Relaxed structures: Pm-3m SrTiO3(110) on R-3c LaAlO3(10-14)

2 cells of SrTiO3(110) on 1 of LaAlO3(10-14), with [1-10] along [1-210]; the film is strained by −3.1% and −3.1% in the plane and +2.1% along its normal. The learned potential PET-MAD placed the film on the substrate, for up to three pairs of terminations. DFT then relaxed up to 6 Å on each side of the interface, with the rest of the substrate held and the rest of the film rigid, and the same atoms of each slab alone.

The interface (14 Al, 14 La, 84 O, 14 Sr and 14 Ti atoms), relaxed in r2SCAN+rVV10:
140
Lattice="5.3496 0 0 0 7.5583 0 0 0 51.2" pbc="T T F"
O 4.331 3.742 6.739
O 4.316 7.544 6.783
O 2.484 1.871 7.647
La 5.292 1.87 7.74
O 2.603 5.635 7.706
La 5.268 5.641 7.704
Al 2.841 3.738 7.829
Al 2.821 7.549 7.851
O 1.249 7.492 8.928
O 1.307 3.794 9.005
O 3.873 0.053 9.322
O 3.935 3.668 9.255
Al 5.344 3.751 10.445
La 2.647 5.626 10.443
O 5.26 5.645 10.426
Al 0.007 7.535 10.444
O 0.126 1.863 10.464
La 2.646 1.879 10.49
O 1.434 7.44 11.686
O 4.011 3.67 11.8
O 1.331 3.849 11.789
O 4.123 0.06 11.907
La 0 1.868 13.12
O 2.524 1.868 13.12
Al 2.675 3.758 13.12
La 0 5.647 13.12
O 2.825 5.647 13.12
Al 2.675 7.537 13.12
O 4.087 3.655 14.38
O 1.262 7.434 14.38
O 3.937 0.089 14.53
O 1.413 3.868 14.53
O 0.15 1.875 15.79
La 2.675 1.875 15.79
Al 0 3.765 15.79
La 2.675 5.654 15.79
O 5.199 5.654 15.79
Al 0 7.544 15.79
O 3.937 3.662 17.049
O 1.413 7.441 17.049
O 4.087 0.096 17.2
O 1.262 3.875 17.2
La 0 1.882 18.459
O 2.524 1.882 18.459
Al 2.675 3.772 18.459
La 0 5.662 18.459
O 2.825 5.662 18.459
Al 2.675 7.551 18.459
O 4.078 3.675 19.73
O 1.272 7.45 19.731
O 3.945 0.096 19.861
O 1.404 3.878 19.861
Al 5.346 0 21.126
O 0.139 1.887 21.126
La 2.676 1.891 21.138
Al 0.003 3.776 21.126
La 2.673 5.67 21.138
O 5.213 5.667 21.136
O 3.966 3.679 22.414
O 1.383 7.47 22.413
O 4.077 0.101 22.524
O 1.273 3.869 22.525
Al 2.679 0.002 23.804
La 0.007 1.895 23.779
O 2.544 1.892 23.775
Al 2.672 3.784 23.804
O 2.809 5.671 23.752
La 5.343 5.675 23.779
O 4.055 3.711 25.09
O 1.299 7.468 25.091
O 3.972 0.076 25.178
O 1.382 3.877 25.179
Ti 5.344 0.008 26.534
O 0.105 1.896 26.473
Sr 2.684 1.9 26.521
Ti 0.01 3.787 26.532
Sr 2.67 5.68 26.527
O 5.251 5.675 26.516
O 3.995 3.715 27.915
O 1.361 7.521 27.915
O 4.053 0.08 27.972
O 1.303 3.831 27.974
Ti 2.681 0.013 29.339
Ti 2.676 3.789 29.338
O 2.736 5.677 29.322
Sr 0.001 1.903 29.358
O 2.622 1.898 29.356
Sr 0.007 5.681 29.355
O 4.03 3.773 30.734
O 1.331 7.541 30.735
O 4.002 0.024 30.763
O 1.359 3.815 30.764
Ti 0.004 0.009 32.151
O 0.004 1.899 32.151
Sr 2.679 1.899 32.151
Ti 0.004 3.789 32.151
O 0.004 5.678 32.151
Sr 2.679 5.678 32.151
O 1.342 0.009 33.56
O 4.017 0.009 33.56
O 1.342 3.789 33.56
O 4.017 3.789 33.56
Ti 2.679 0.009 34.968
Sr 0.004 1.899 34.968
O 2.679 1.899 34.968
Ti 2.679 3.789 34.968
Sr 0.004 5.678 34.968
O 2.679 5.678 34.968
O 1.342 0.009 36.376
O 4.017 0.009 36.376
O 1.342 3.789 36.376
O 4.017 3.789 36.376
Ti 0.004 0.009 37.785
O 0.004 1.899 37.785
Sr 2.679 1.899 37.785
Ti 0.004 3.789 37.785
O 0.004 5.678 37.785
Sr 2.679 5.678 37.785
O 1.342 0.009 39.193
O 4.017 0.009 39.193
O 1.342 3.789 39.193
O 4.017 3.789 39.193
Ti 2.741 0.011 40.615
Sr 0.03 1.899 40.557
O 2.654 1.9 40.609
Ti 2.741 3.79 40.615
Sr 0.03 5.678 40.557
O 2.654 5.679 40.609
O 1.215 0.009 41.92
O 1.215 3.788 41.92
O 3.934 0.012 42.067
O 3.934 3.791 42.067
Sr 2.757 1.901 43.346
Sr 2.757 5.681 43.346
Ti 0.272 0.011 43.487
Ti 0.272 3.79 43.487
O 5.171 1.902 43.691
O 5.171 5.681 43.691
O 1.692 0.011 44.498
O 1.692 3.79 44.498

The strained slab of Pm-3m SrTiO3(110) alone (42 O, 14 Sr and 14 Ti atoms), relaxed in r2SCAN+rVV10:
70
Lattice="5.3496 0 0 0 7.5583 0 0 0 33.6" pbc="T T F"
O 1.659 0.008 7.282
O 1.658 3.787 7.282
O 5.143 1.897 8.091
O 5.14 5.677 8.086
Ti 0.237 0.007 8.287
Ti 0.237 3.788 8.287
Sr 2.725 1.897 8.413
Sr 2.725 5.676 8.413
O 3.905 0.007 9.688
O 3.905 3.787 9.688
O 1.183 0.004 9.859
O 1.183 3.791 9.859
Ti 2.718 0.008 11.149
O 2.624 1.897 11.148
Ti 2.718 3.787 11.149
Sr 0.003 1.897 11.201
Sr 0.003 5.676 11.204
O 2.628 5.676 11.154
O 4.016 0.009 12.543
O 4.016 3.785 12.543
O 1.344 0.008 12.606
O 1.344 3.786 12.606
Ti 0.004 0.007 13.978
O 0.004 1.897 13.978
Sr 2.679 1.897 13.978
Ti 0.004 3.787 13.978
O 0.004 5.676 13.978
Sr 2.679 5.676 13.978
O 1.341 0.007 15.386
O 4.016 0.007 15.386
O 1.341 3.787 15.386
O 4.016 3.787 15.386
Ti 2.679 0.007 16.795
Sr 0.004 1.897 16.795
O 2.679 1.897 16.795
Ti 2.679 3.787 16.795
Sr 0.004 5.676 16.795
O 2.679 5.676 16.795
O 1.341 0.007 18.203
O 4.016 0.007 18.203
O 1.341 3.787 18.203
O 4.016 3.787 18.203
Ti 0.004 0.007 19.611
O 0.004 1.897 19.611
Sr 2.679 1.897 19.611
Ti 0.004 3.787 19.611
O 0.004 5.676 19.611
Sr 2.679 5.676 19.611
O 1.341 0.007 21.02
O 4.016 0.007 21.02
O 1.341 3.787 21.02
O 4.016 3.787 21.02
Ti 2.741 0.009 22.442
Sr 0.029 1.897 22.384
O 2.653 1.898 22.436
Ti 2.741 3.788 22.442
Sr 0.029 5.676 22.384
O 2.653 5.677 22.436
O 1.214 0.006 23.747
O 1.214 3.786 23.747
O 3.933 0.009 23.894
O 3.933 3.789 23.894
Sr 2.757 1.899 25.173
Sr 2.757 5.678 25.173
Ti 0.272 0.009 25.313
Ti 0.272 3.788 25.313
O 5.171 1.899 25.518
O 5.171 5.679 25.518
O 1.692 0.009 26.325
O 1.692 3.788 26.325

The interface (14 Al, 14 La, 84 O, 14 Sr and 14 Ti atoms), relaxed in r2SCAN+rVV10:
140
Lattice="5.3496 0 0 0 7.5583 0 0 0 51.2" pbc="T T F"
O 3.652 3.746 6.745
O 1.693 7.523 6.743
O 0.055 1.879 7.706
La 2.665 1.887 7.71
La 2.684 5.663 7.71
O 5.296 5.656 7.708
Al 5.129 3.759 7.83
Al 0.22 7.539 7.83
O 3.93 0.034 8.888
O 1.417 3.813 8.893
O 4.14 3.696 9.319
O 1.208 7.476 9.319
O 2.571 1.865 10.436
Al 2.689 3.753 10.442
O 2.78 5.645 10.435
Al 2.66 7.532 10.441
La 0.002 1.863 10.458
La 5.347 5.641 10.459
O 4.055 0.058 11.732
O 1.296 3.838 11.734
O 3.959 3.661 11.842
O 1.392 7.439 11.843
O 0.15 1.861 13.117
La 2.675 1.861 13.117
Al 0 3.75 13.117
La 2.675 5.64 13.117
O 5.199 5.64 13.117
Al 0 7.53 13.117
O 3.937 3.647 14.376
O 1.413 7.427 14.376
O 4.087 0.081 14.527
O 1.262 3.861 14.527
La 0 1.868 15.786
O 2.524 1.868 15.786
Al 2.675 3.758 15.786
La 0 5.647 15.786
O 2.825 5.647 15.786
Al 2.675 7.537 15.786
O 4.087 3.655 17.046
O 1.262 7.434 17.046
O 3.937 0.089 17.196
O 1.413 3.868 17.196
O 0.15 1.875 18.456
La 2.675 1.875 18.456
Al 0 3.765 18.456
La 2.675 5.654 18.456
O 5.199 5.654 18.456
Al 0 7.544 18.456
O 3.945 3.666 19.726
O 1.404 7.448 19.725
O 4.081 0.09 19.86
O 1.268 3.866 19.86
O 2.542 1.881 21.133
La 5.348 1.884 21.135
Al 2.672 3.772 21.123
La 0.001 5.663 21.135
O 2.808 5.66 21.123
Al 2.676 7.549 21.122
O 4.062 3.689 22.405
O 1.288 7.456 22.407
O 3.942 0.077 22.525
O 1.407 3.868 22.526
O 0.125 1.883 23.749
La 2.668 1.888 23.775
Al 0.003 3.773 23.801
La 2.681 5.668 23.775
O 5.227 5.662 23.773
Al 5.346 7.555 23.801
O 3.966 3.689 25.082
O 1.383 7.492 25.082
O 4.06 0.083 25.18
O 1.289 3.839 25.181
Ti 2.683 0 26.529
O 2.586 1.888 26.514
Sr 5.345 1.894 26.525
Ti 2.666 3.78 26.529
Sr 0.006 5.672 26.518
O 2.766 5.667 26.469
O 4.04 3.744 27.907
O 1.312 7.495 27.907
O 3.971 0.035 27.975
O 1.381 3.843 27.975
Ti 5.348 0.001 29.335
O 0.05 1.891 29.318
Ti 0.004 3.783 29.335
Sr 2.678 1.894 29.354
Sr 2.674 5.674 29.357
O 5.304 5.67 29.355
O 3.999 3.758 30.729
O 1.356 7.548 30.728
O 4.034 0.025 30.764
O 1.321 3.792 30.763
Ti 2.676 0.002 32.149
Sr 0.002 1.892 32.149
O 2.676 1.892 32.149
Ti 2.676 3.781 32.149
Sr 0.002 5.671 32.149
O 2.676 5.671 32.149
O 1.339 0.002 33.557
O 4.014 0.002 33.557
O 1.339 3.781 33.557
O 4.014 3.781 33.557
Ti 0.002 0.002 34.965
O 0.002 1.892 34.965
Sr 2.676 1.892 34.965
Ti 0.002 3.781 34.965
O 0.002 5.671 34.965
Sr 2.676 5.671 34.965
O 1.339 0.002 36.373
O 4.014 0.002 36.373
O 1.339 3.781 36.373
O 4.014 3.781 36.373
Ti 2.676 0.002 37.782
Sr 0.002 1.892 37.782
O 2.676 1.892 37.782
Ti 2.676 3.781 37.782
Sr 0.002 5.671 37.782
O 2.676 5.671 37.782
O 1.339 0.002 39.19
O 4.014 0.002 39.19
O 1.339 3.781 39.19
O 4.014 3.781 39.19
Ti 0.064 0.003 40.612
Sr 2.702 1.891 40.554
O 5.326 1.892 40.606
Ti 0.064 3.782 40.612
Sr 2.702 5.671 40.554
O 5.326 5.672 40.606
O 3.887 0.001 41.917
O 3.887 3.78 41.917
O 1.256 0.004 42.064
O 1.256 3.783 42.064
Sr 0.08 1.894 43.344
Sr 0.08 5.673 43.344
Ti 2.944 0.004 43.484
Ti 2.944 3.783 43.484
O 2.494 1.894 43.688
O 2.494 5.673 43.688
O 4.364 0.003 44.495
O 4.364 3.782 44.495
